Relaxed structures from a DFT study of the Σ65 (810)[001] symmetric tilt grain boundary in fcc Ir

They can include metastable forms and reference structures, such as a clean host or a free molecule. Learned potentials proposed many of the starting structures, and made any amorphous part.

One form of the boundary (Ir106), relaxed in r2SCAN:
106
Lattice="3.845 0 0 -1.9225 15.4996 0 0 0 25.9708" pbc="T T T"
Ir 1.922 10.576 0.188
Ir 0 8.683 0.455
Ir 1.922 6.785 0.781
Ir 0 4.891 1.008
Ir 1.922 2.97 1.248
Ir 0 1.071 1.476
Ir 0 14.646 1.667
Ir 1.922 12.733 1.886
Ir 0 10.812 2.102
Ir 1.922 8.904 2.363
Ir 0 7.001 2.705
Ir 1.922 5.114 2.954
Ir 0 3.264 3.164
Ir 1.922 1.327 3.352
Ir 1.922 14.865 3.547
Ir 0 12.968 3.806
Ir 1.922 11.073 4.019
Ir 0 9.145 4.253
Ir 1.922 7.211 4.587
Ir 0 5.406 5.019
Ir 1.922 3.497 5.126
Ir 0 1.576 5.199
Ir 0 15.109 5.372
Ir 1.922 13.138 5.729
Ir 0 11.272 5.847
Ir 1.922 9.328 5.944
Ir 1.922 5.649 6.991
Ir 1.922 1.668 7.106
Ir 0 3.637 7.096
Ir 1.922 15.331 7.106
Ir 0 7.557 7.63
Ir 1.922 9.458 8.255
Ir 0 11.34 8.364
Ir 1.922 13.177 8.497
Ir 0 15.128 8.847
Ir 0 1.591 9.006
Ir 1.922 3.498 9.087
Ir 0 5.393 9.208
Ir 1.922 7.24 9.54
Ir 0 9.181 9.936
Ir 1.922 11.125 10.214
Ir 0 13.003 10.419
Ir 1.922 14.906 10.678
Ir 1.922 1.361 10.868
Ir 0 3.286 11.038
Ir 1.922 5.159 11.234
Ir 0 7.042 11.502
Ir 1.922 8.925 11.828
Ir 0 10.835 12.101
Ir 1.922 12.777 12.339
Ir 0 14.69 12.556
Ir 0 1.091 12.76
Ir 1.922 3.015 12.964
Ir 0 4.923 13.174
Ir 1.922 6.816 13.44
Ir 0 8.715 13.766
Ir 1.922 10.609 13.993
Ir 0 12.53 14.233
Ir 1.922 14.429 14.462
Ir 1.922 0.853 14.652
Ir 0 2.766 14.872
Ir 1.922 4.688 15.088
Ir 0 6.596 15.348
Ir 1.922 8.498 15.691
Ir 0 10.386 15.939
Ir 1.922 12.235 16.149
Ir 0 14.172 16.337
Ir 0 0.635 16.532
Ir 1.922 2.532 16.792
Ir 0 4.427 17.004
Ir 1.922 6.354 17.238
Ir 0 8.288 17.572
Ir 1.922 10.093 18.004
Ir 0 12.003 18.111
Ir 1.922 13.924 18.184
Ir 1.922 0.39 18.358
Ir 0 2.361 18.715
Ir 1.922 4.227 18.833
Ir 0 6.172 18.93
Ir 0 9.851 19.976
Ir 0 0.169 20.091
Ir 1.922 11.863 20.081
Ir 0 13.831 20.092
Ir 1.922 7.943 20.615
Ir 0 6.042 21.24
Ir 1.922 4.16 21.349
Ir 0 2.323 21.482
Ir 1.922 0.372 21.833
Ir 1.922 13.908 21.991
Ir 0 12.002 22.073
Ir 1.922 10.107 22.193
Ir 0 8.26 22.526
Ir 1.922 6.319 22.921
Ir 0 4.374 23.2
Ir 1.922 2.496 23.404
Ir 0 0.594 23.664
Ir 0 14.139 23.853
Ir 1.922 12.214 24.023
Ir 0 10.341 24.22
Ir 1.922 8.458 24.488
Ir 0 6.575 24.813
Ir 1.922 4.665 25.087
Ir 0 2.723 25.325
Ir 1.922 0.81 25.542
Ir 1.922 14.408 25.745
Ir 0 12.484 25.949

One form of the boundary (Ir106), relaxed in r2SCAN:
106
Lattice="3.845 0 0 -1.9225 15.4996 0 0 0 25.9624" pbc="T T T"
Ir 0 9.821 0.012
Ir 1.922 7.878 0.212
Ir 0 5.952 0.389
Ir 1.922 4.013 0.659
Ir 0 2.094 0.919
Ir 1.922 0.218 1.236
Ir 1.922 13.856 1.552
Ir 0 11.979 1.762
Ir 1.922 10.094 1.903
Ir 0 8.136 2.062
Ir 1.922 6.174 2.252
Ir 0 4.265 2.528
Ir 1.922 2.333 2.844
Ir 0 0.444 3.233
Ir 0 14.081 3.509
Ir 0 10.305 3.843
Ir 1.922 12.208 3.755
Ir 1.922 8.385 3.886
Ir 0 6.395 4.068
Ir 1.922 4.472 4.41
Ir 0 2.639 4.592
Ir 1.922 0.71 5.114
Ir 1.922 6.642 5.769
Ir 0 8.455 5.769
Ir 1.922 10.409 5.765
Ir 0 12.422 5.769
Ir 1.922 14.406 6.046
Ir 0 2.549 6.949
Ir 1.922 4.429 7.115
Ir 0 6.357 7.455
Ir 1.922 8.386 7.645
Ir 0 10.293 7.704
Ir 1.922 12.215 7.786
Ir 0 14.112 7.953
Ir 0 0.434 8.385
Ir 1.922 2.315 8.704
Ir 0 4.237 8.992
Ir 1.922 6.162 9.274
Ir 0 8.114 9.463
Ir 1.922 10.093 9.629
Ir 0 11.982 9.77
Ir 1.922 13.83 10.012
Ir 1.922 0.203 10.292
Ir 0 2.092 10.616
Ir 1.922 3.998 10.882
Ir 0 5.933 11.131
Ir 1.922 7.866 11.311
Ir 0 9.82 11.497
Ir 1.922 11.729 11.748
Ir 0 13.61 11.966
Ir 1.922 15.487 12.237
Ir 1.922 1.876 12.57
Ir 0 3.761 12.788
Ir 1.922 5.678 12.993
Ir 0 7.621 13.193
Ir 1.922 9.548 13.371
Ir 0 11.487 13.64
Ir 1.922 13.405 13.9
Ir 0 15.282 14.217
Ir 0 1.644 14.534
Ir 1.922 3.521 14.743
Ir 0 5.406 14.884
Ir 1.922 7.364 15.043
Ir 0 9.326 15.233
Ir 1.922 11.234 15.51
Ir 0 13.166 15.825
Ir 1.922 15.056 16.214
Ir 1.922 1.418 16.491
Ir 0 3.291 16.736
Ir 1.922 5.195 16.824
Ir 0 7.115 16.867
Ir 1.922 9.105 17.049
Ir 0 11.027 17.392
Ir 1.922 12.86 17.573
Ir 0 14.789 18.095
Ir 0 5.09 18.746
Ir 1.922 3.078 18.75
Ir 1.922 7.045 18.75
Ir 0 8.857 18.75
Ir 0 1.094 19.027
Ir 1.922 12.951 19.93
Ir 0 11.071 20.096
Ir 1.922 9.143 20.436
Ir 0 7.114 20.626
Ir 1.922 5.207 20.685
Ir 0 3.284 20.767
Ir 1.922 1.387 20.934
Ir 1.922 15.065 21.367
Ir 0 13.185 21.685
Ir 1.922 11.263 21.973
Ir 0 9.338 22.255
Ir 1.922 7.386 22.444
Ir 0 5.406 22.61
Ir 1.922 3.518 22.751
Ir 0 1.669 22.993
Ir 0 15.296 23.273
Ir 1.922 13.407 23.597
Ir 0 11.501 23.863
Ir 1.922 9.566 24.113
Ir 0 7.634 24.292
Ir 1.922 5.68 24.478
Ir 0 3.77 24.73
Ir 1.922 1.889 24.947
Ir 0 0.012 25.218
Ir 0 13.624 25.552
Ir 1.922 11.738 25.769

One form of the boundary (Ir212), relaxed in r2SCAN:
212
Lattice="7.69 0 0 -1.9225 15.4996 0 0 0 25.9648" pbc="T T T"
Ir 1.957 14.457 0.102
Ir 5.8 14.459 0.108
Ir 0.044 12.563 0.333
Ir 3.879 12.557 0.349
Ir 1.966 10.637 0.58
Ir 5.817 10.649 0.557
Ir 3.887 8.746 0.802
Ir 0.038 8.758 0.796
Ir 1.945 6.845 1.123
Ir 5.812 6.862 1.115
Ir 0.022 4.958 1.401
Ir 3.884 4.967 1.404
Ir 1.954 3.103 1.595
Ir 5.793 3.064 1.62
Ir 0.028 1.131 1.805
Ir 3.874 1.136 1.81
Ir 0.038 14.695 2.029
Ir 3.877 14.713 2.008
Ir 1.957 12.798 2.241
Ir 5.829 12.811 2.231
Ir 0.041 10.882 2.488
Ir 3.921 10.862 2.456
Ir 5.819 8.969 2.747
Ir 1.954 8.943 2.751
Ir 0.031 7.065 3.065
Ir 3.863 7.067 3.054
Ir 1.945 5.199 3.353
Ir 5.791 5.207 3.356
Ir 0.015 3.324 3.536
Ir 3.873 3.333 3.544
Ir 1.94 1.432 3.645
Ir 5.789 1.39 3.701
Ir 1.951 14.931 3.871
Ir 5.799 14.942 3.858
Ir 3.924 13.027 4.105
Ir 2.002 11.1 4.278
Ir 5.82 11.191 4.329
Ir 0.063 13 4.274
Ir 0.031 9.168 4.617
Ir 3.899 9.171 4.558
Ir 1.929 7.309 5.021
Ir 5.789 7.303 5.053
Ir 0.008 5.443 5.407
Ir 3.849 5.469 5.408
Ir 3.857 1.597 5.548
Ir 1.936 3.522 5.486
Ir 5.774 3.517 5.489
Ir 0 1.6 5.56
Ir 0.004 15.298 5.606
Ir 3.863 15.1 5.681
Ir 2.277 12.931 6.17
Ir 5.772 9.62 6.32
Ir 0.515 10.869 6.388
Ir 4.912 12.413 6.538
Ir 3.067 10.404 6.572
Ir 0.008 7.653 6.922
Ir 3.777 7.736 6.932
Ir -0.235 13.233 7.067
Ir 5.745 1.645 7.444
Ir 5.752 15.195 7.389
Ir 1.903 15.265 7.415
Ir 1.916 1.674 7.456
Ir -0.013 3.633 7.475
Ir 3.831 3.651 7.477
Ir 5.748 5.693 7.514
Ir 1.916 5.714 7.556
Ir 1.675 9.182 8.255
Ir 5.737 9.287 8.649
Ir 3.9 11.324 8.744
Ir -0.039 11.202 8.82
Ir 1.905 13.105 8.89
Ir 5.714 13.144 8.976
Ir -0.03 15.049 9.189
Ir 3.82 15.078 9.197
Ir -0.021 1.517 9.321
Ir 3.828 1.528 9.346
Ir 1.896 3.471 9.437
Ir 5.745 3.453 9.44
Ir -0.029 5.37 9.542
Ir 3.82 5.37 9.559
Ir 1.88 7.214 9.95
Ir 5.742 7.16 9.955
Ir 3.734 9.114 10.232
Ir -0.01 9.085 10.323
Ir 1.904 11.005 10.54
Ir 5.73 11.019 10.616
Ir -0.016 12.931 10.823
Ir 3.795 12.941 10.824
Ir 1.896 14.835 11.026
Ir 5.733 14.853 11.043
Ir 1.891 1.29 11.201
Ir 5.741 1.299 11.211
Ir -0.027 3.213 11.378
Ir 3.806 3.222 11.391
Ir 1.887 5.084 11.597
Ir 5.734 5.074 11.609
Ir 3.802 6.968 11.825
Ir -0.033 6.957 11.857
Ir 1.897 8.866 12.196
Ir 5.709 8.858 12.185
Ir 3.798 10.761 12.447
Ir -0.026 10.769 12.475
Ir 1.886 12.695 12.705
Ir 5.744 12.706 12.712
Ir -0.028 14.624 12.912
Ir 3.813 14.632 12.924
Ir -0.032 1.041 13.09
Ir 3.811 1.042 13.085
Ir 1.888 2.942 13.331
Ir 5.724 2.937 13.316
Ir -0.049 4.85 13.539
Ir 3.802 4.863 13.562
Ir 5.729 6.742 13.778
Ir 1.88 6.753 13.785
Ir -0.045 8.637 14.098
Ir 3.822 8.655 14.106
Ir 1.883 10.532 14.387
Ir 5.746 10.542 14.384
Ir -0.025 12.436 14.602
Ir 3.813 12.397 14.577
Ir 1.894 14.364 14.792
Ir 5.739 14.369 14.788
Ir 1.891 0.787 14.99
Ir 5.729 0.805 15.012
Ir -0.061 2.689 15.213
Ir 3.811 2.702 15.223
Ir 1.846 4.638 15.438
Ir 5.727 4.617 15.47
Ir -0.051 6.53 15.729
Ir 3.814 6.557 15.733
Ir 1.904 8.433 16.037
Ir 5.737 8.434 16.048
Ir -0.023 10.293 16.339
Ir 3.823 10.301 16.335
Ir 1.894 12.167 16.527
Ir 5.753 12.176 16.518
Ir 3.828 14.068 16.627
Ir -0.022 14.11 16.683
Ir -0.032 0.558 16.841
Ir 3.817 0.569 16.853
Ir 1.843 2.473 17.087
Ir 5.704 2.5 17.256
Ir -0.053 4.308 17.311
Ir 3.766 4.4 17.26
Ir 1.869 6.328 17.541
Ir 5.737 6.331 17.599
Ir -0.022 8.196 18.036
Ir 3.838 8.19 18.003
Ir 1.919 10.031 18.39
Ir 5.759 10.057 18.389
Ir -0.007 11.983 18.471
Ir 3.831 11.977 18.468
Ir 1.91 13.902 18.531
Ir 5.767 13.899 18.543
Ir 5.763 0.202 18.589
Ir 1.904 0.4 18.664
Ir 3.49 2.568 19.153
Ir -0.005 5.88 19.303
Ir 5.253 4.63 19.371
Ir 0.856 3.087 19.52
Ir 2.701 5.096 19.555
Ir 1.99 7.764 19.914
Ir 5.759 7.847 19.905
Ir 6.003 2.266 20.05
Ir 3.864 0.234 20.397
Ir 0.016 0.305 20.372
Ir 3.852 13.825 20.438
Ir 0.023 13.855 20.427
Ir 0.02 9.806 20.496
Ir 3.852 9.786 20.538
Ir 1.937 11.849 20.459
Ir 5.781 11.866 20.457
Ir 4.093 6.318 21.237
Ir 0.03 6.212 21.631
Ir 1.868 4.176 21.726
Ir 5.807 4.298 21.802
Ir 3.863 2.394 21.873
Ir 0.053 2.356 21.958
Ir 1.947 0.422 22.179
Ir 5.798 0.45 22.171
Ir 1.94 13.971 22.328
Ir 5.789 13.983 22.303
Ir 0.022 12.047 22.423
Ir 3.871 12.029 22.42
Ir 1.948 10.13 22.542
Ir 5.797 10.129 22.525
Ir 0.025 8.339 22.937
Ir 3.887 8.285 22.932
Ir 2.034 6.385 23.214
Ir 5.778 6.415 23.306
Ir 3.863 4.494 23.522
Ir 0.037 4.48 23.598
Ir 1.973 2.559 23.807
Ir 5.784 2.568 23.805
Ir 0.034 0.647 24.025
Ir 3.871 0.665 24.008
Ir 0.026 14.201 24.194
Ir 3.876 14.209 24.183
Ir 1.962 12.277 24.373
Ir 5.795 12.286 24.361
Ir 0.033 10.426 24.591
Ir 3.881 10.415 24.58
Ir 1.965 8.532 24.808
Ir 5.801 8.543 24.839
Ir 0.058 6.642 25.167
Ir 3.871 6.633 25.179
Ir 1.97 4.739 25.43
Ir 5.794 4.731 25.457
Ir 0.024 2.793 25.694
Ir 3.882 2.804 25.687
Ir 1.955 0.868 25.906
Ir 5.796 0.875 25.894

One form of the boundary (Ir106), relaxed in r2SCAN:
106
Lattice="3.845 0 0 -1.9225 15.4996 0 0 0 26.0982" pbc="T T T"
Ir 0.961 10.516 0.045
Ir -0.961 8.601 0.248
Ir 0.961 6.698 0.484
Ir 2.884 4.796 0.737
Ir 0.961 2.898 0.927
Ir 2.884 0.997 1.138
Ir -0.961 14.609 1.418
Ir 0.961 12.709 1.683
Ir -0.961 10.792 1.889
Ir 0.961 8.882 2.151
Ir 2.884 6.951 2.381
Ir 0.961 5.041 2.682
Ir 2.884 3.129 2.883
Ir 0.961 1.226 3.065
Ir 0.961 14.789 3.317
Ir -0.961 12.889 3.538
Ir 0.961 11.102 3.858
Ir -0.961 9.21 3.992
Ir 0.961 7.214 4.23
Ir 2.884 5.285 4.586
Ir 0.961 3.336 4.764
Ir 2.884 1.381 4.937
Ir -0.961 14.955 5.102
Ir -0.961 11.409 5.849
Ir 0.961 9.432 5.899
Ir 2.884 7.587 5.956
Ir 0.961 13.416 6.116
Ir 0.961 1.349 6.642
Ir 0.961 3.816 7.231
Ir 2.884 5.532 7.405
Ir 0.961 7.492 7.71
Ir -0.961 9.441 7.819
Ir 0.961 11.366 7.875
Ir -0.961 13.291 8.028
Ir 0.961 15.244 8.267
Ir 0.961 1.666 8.965
Ir 2.884 3.513 9.087
Ir 0.961 5.42 9.311
Ir 2.884 7.334 9.556
Ir 0.961 9.259 9.709
Ir -0.961 11.196 9.859
Ir 0.961 13.083 10.022
Ir -0.961 14.937 10.277
Ir 2.884 1.354 10.683
Ir 0.961 3.307 10.975
Ir 2.884 5.211 11.203
Ir 0.961 7.142 11.433
Ir -0.961 9.062 11.61
Ir 0.961 10.954 11.789
Ir -0.961 12.826 12.053
Ir 0.961 14.709 12.25
Ir 0.961 1.111 12.544
Ir 2.884 3.033 12.84
Ir 0.961 4.984 13.094
Ir 2.884 6.899 13.297
Ir 0.961 8.802 13.533
Ir -0.961 10.703 13.786
Ir 0.961 12.601 13.976
Ir -0.961 14.502 14.187
Ir 2.884 0.891 14.467
Ir 0.961 2.79 14.732
Ir 2.884 4.708 14.938
Ir 0.961 6.618 15.2
Ir -0.961 8.549 15.43
Ir 0.961 10.459 15.732
Ir -0.961 12.37 15.932
Ir 0.961 14.274 16.114
Ir 0.961 0.711 16.366
Ir 2.884 2.611 16.587
Ir 0.961 4.397 16.907
Ir 2.884 6.289 17.041
Ir 0.961 8.286 17.279
Ir -0.961 10.215 17.635
Ir 0.961 12.163 17.813
Ir -0.961 14.118 17.986
Ir 2.884 0.545 18.151
Ir 2.884 4.091 18.898
Ir 0.961 6.068 18.948
Ir -0.961 7.913 19.005
Ir 0.961 2.084 19.165
Ir 0.961 14.151 19.691
Ir 0.961 11.684 20.28
Ir -0.961 9.968 20.454
Ir 0.961 8.007 20.759
Ir 0.961 4.134 20.924
Ir 2.884 6.058 20.868
Ir 2.884 2.208 21.077
Ir 0.961 0.256 21.316
Ir 0.961 13.834 22.014
Ir -0.961 11.987 22.136
Ir 0.961 10.08 22.36
Ir -0.961 8.166 22.605
Ir 0.961 6.241 22.758
Ir 2.884 4.303 22.908
Ir 0.961 2.417 23.071
Ir 2.884 0.562 23.326
Ir -0.961 14.146 23.732
Ir 0.961 12.193 24.024
Ir -0.961 10.288 24.253
Ir 0.961 8.358 24.483
Ir 2.884 6.438 24.659
Ir 0.961 4.545 24.838
Ir 2.884 2.673 25.102
Ir 0.961 0.79 25.299
Ir 0.961 14.388 25.593
Ir -0.961 12.466 25.889

The cleaved cell (Ir106), relaxed in r2SCAN:
106
Lattice="3.845 0 0 -1.9225 15.4996 0 0 0 38.9708" pbc="T T F"
Ir 1.924 15.465 6.964
Ir 1.924 1.79 7.167
Ir 0.001 3.681 7.381
Ir 1.924 5.631 7.608
Ir 0.001 7.535 7.848
Ir 1.924 9.427 8.078
Ir 0.001 11.339 8.307
Ir 1.924 13.265 8.486
Ir 0.001 15.112 8.661
Ir 0.001 1.591 8.976
Ir 1.924 3.518 9.196
Ir 0.001 5.383 9.398
Ir 1.924 7.302 9.648
Ir 0.001 9.224 9.885
Ir 1.924 11.12 10.105
Ir 0.001 13.022 10.338
Ir 1.924 14.927 10.61
Ir 1.924 1.333 10.859
Ir 0.001 3.238 11.092
Ir 1.924 5.169 11.343
Ir 0.001 7.075 11.565
Ir 1.924 8.966 11.818
Ir 0.001 10.868 12.057
Ir 1.924 12.778 12.275
Ir 0.001 14.678 12.515
Ir 0.001 1.074 12.751
Ir 1.924 3.007 12.999
Ir 0.001 4.929 13.237
Ir 1.924 6.841 13.476
Ir 0.001 8.743 13.759
Ir 1.924 10.637 13.977
Ir 0.001 12.537 14.206
Ir 1.924 14.427 14.43
Ir 1.924 0.848 14.641
Ir 0.001 2.767 14.888
Ir 1.924 4.695 15.11
Ir 0.001 6.624 15.367
Ir 1.924 8.526 15.688
Ir 0.001 10.407 15.917
Ir 1.924 12.249 16.133
Ir 0.001 14.176 16.323
Ir 0.001 0.63 16.523
Ir 1.924 2.535 16.797
Ir 0.001 4.435 17.019
Ir 1.924 6.368 17.246
Ir 0.001 8.308 17.562
Ir 1.924 10.103 18.002
Ir 0.001 12.014 18.093
Ir 1.924 13.924 18.175
Ir 1.924 0.389 18.353
Ir 0.001 2.36 18.718
Ir 1.924 4.239 18.84
Ir 0.001 6.198 18.932
Ir 0.001 9.838 19.962
Ir 0.001 0.165 20.086
Ir 1.924 11.856 20.079
Ir 0.001 13.822 20.082
Ir 1.924 7.928 20.614
Ir 0.001 6.031 21.241
Ir 1.924 4.149 21.351
Ir 0.001 2.31 21.483
Ir 1.924 0.354 21.832
Ir 1.924 13.903 21.988
Ir 0.001 12 22.067
Ir 1.924 10.1 22.187
Ir 0.001 8.254 22.522
Ir 1.924 6.319 22.916
Ir 0.001 4.359 23.198
Ir 1.924 2.486 23.401
Ir 0.001 0.589 23.661
Ir 0.001 14.128 23.859
Ir 1.924 12.207 24.025
Ir 0.001 10.34 24.208
Ir 1.924 8.458 24.489
Ir 0.001 6.565 24.804
Ir 1.924 4.652 25.064
Ir 0.001 2.703 25.313
Ir 1.924 0.787 25.542
Ir 1.924 14.391 25.737
Ir 0.001 12.475 25.95
Ir 1.924 10.567 26.166
Ir 0.001 8.685 26.421
Ir 1.924 6.79 26.718
Ir 0.001 4.88 26.955
Ir 1.924 2.942 27.194
Ir 0.001 1.037 27.447
Ir 0.001 14.631 27.656
Ir 1.924 12.714 27.871
Ir 0.001 10.814 28.092
Ir 1.924 8.928 28.343
Ir 0.001 7.025 28.637
Ir 1.924 5.111 28.889
Ir 0.001 3.211 29.114
Ir 1.924 1.275 29.356
Ir 1.924 14.852 29.595
Ir 0.001 12.985 29.781
Ir 1.924 11.068 29.99
Ir 0.001 9.103 30.308
Ir 1.924 7.265 30.483
Ir 0.001 5.338 30.674
Ir 1.924 3.412 30.911
Ir 0.001 1.509 31.148
Ir 0.001 15.092 31.385
Ir 1.924 13.147 31.603
Ir 0.001 11.271 31.809
Ir 1.924 9.451 32.007

The cleaved cell (Ir106), relaxed in r2SCAN:
106
Lattice="3.845 0 0 -1.9225 15.4996 0 0 0 38.9708" pbc="T T F"
Ir 1.924 1.874 6.551
Ir 0.001 3.7 6.75
Ir 1.924 5.593 6.963
Ir 0.001 7.539 7.195
Ir 1.924 9.442 7.431
Ir 0.001 11.326 7.661
Ir 1.924 13.243 7.887
Ir 0.001 15.17 8.067
Ir 0.001 1.52 8.241
Ir 1.924 3.506 8.559
Ir 0.001 5.427 8.779
Ir 1.924 7.291 8.984
Ir 0.001 9.209 9.235
Ir 1.924 11.134 9.474
Ir 0.001 13.019 9.682
Ir 1.924 14.927 9.914
Ir 1.924 1.341 10.191
Ir 0.001 3.242 10.434
Ir 1.924 5.155 10.68
Ir 0.001 7.084 10.928
Ir 1.924 8.976 11.156
Ir 0.001 10.859 11.414
Ir 1.924 12.777 11.63
Ir 0.001 14.683 11.841
Ir 0.001 1.079 12.091
Ir 1.924 3 12.339
Ir 0.001 4.916 12.568
Ir 1.924 6.848 12.829
Ir 0.001 8.739 13.107
Ir 1.924 10.636 13.327
Ir 0.001 12.541 13.551
Ir 1.924 14.426 13.777
Ir 1.924 0.841 13.975
Ir 0.001 2.763 14.23
Ir 1.924 4.696 14.455
Ir 0.001 6.613 14.705
Ir 1.924 8.528 15.038
Ir 0.001 10.407 15.272
Ir 1.924 12.248 15.474
Ir 0.001 14.178 15.664
Ir 0.001 0.632 15.868
Ir 1.924 2.531 16.134
Ir 0.001 4.43 16.358
Ir 1.924 6.369 16.589
Ir 0.001 8.307 16.913
Ir 1.924 10.105 17.34
Ir 0.001 12.017 17.44
Ir 1.924 13.926 17.516
Ir 1.924 0.39 17.694
Ir 0.001 2.361 18.058
Ir 1.924 4.232 18.18
Ir 0.001 6.191 18.272
Ir 0.001 9.846 19.306
Ir 0.001 0.165 19.426
Ir 1.924 11.86 19.423
Ir 0.001 13.825 19.425
Ir 1.924 7.936 19.952
Ir 0.001 6.034 20.58
Ir 1.924 4.153 20.69
Ir 0.001 2.313 20.821
Ir 1.924 0.358 21.174
Ir 1.924 13.904 21.326
Ir 0.001 12.002 21.409
Ir 1.924 10.101 21.527
Ir 0.001 8.255 21.866
Ir 1.924 6.323 22.252
Ir 0.001 4.361 22.537
Ir 1.924 2.491 22.74
Ir 0.001 0.592 23
Ir 0.001 14.13 23.199
Ir 1.924 12.208 23.362
Ir 0.001 10.342 23.552
Ir 1.924 8.462 23.827
Ir 0.001 6.571 24.139
Ir 1.924 4.652 24.406
Ir 0.001 2.704 24.656
Ir 1.924 0.797 24.881
Ir 1.924 14.393 25.076
Ir 0.001 12.472 25.292
Ir 1.924 10.573 25.512
Ir 0.001 8.691 25.758
Ir 1.924 6.787 26.055
Ir 0.001 4.891 26.278
Ir 1.924 2.942 26.542
Ir 0.001 1.025 26.8
Ir 0.001 14.627 26.974
Ir 1.924 12.731 27.224
Ir 0.001 10.817 27.44
Ir 1.924 8.919 27.672
Ir 0.001 7.025 27.976
Ir 1.924 5.11 28.223
Ir 0.001 3.209 28.455
Ir 1.924 1.272 28.687
Ir 1.924 14.855 28.92
Ir 0.001 12.989 29.109
Ir 1.924 11.073 29.333
Ir 0.001 9.105 29.634
Ir 1.924 7.265 29.824
Ir 0.001 5.333 30.011
Ir 1.924 3.411 30.246
Ir 0.001 1.531 30.539
Ir 0.001 15.11 30.824
Ir 1.924 13.146 31.003
Ir 0.001 11.28 31.144
Ir 1.924 9.462 31.341
Ir 1.924 15.284 32.42
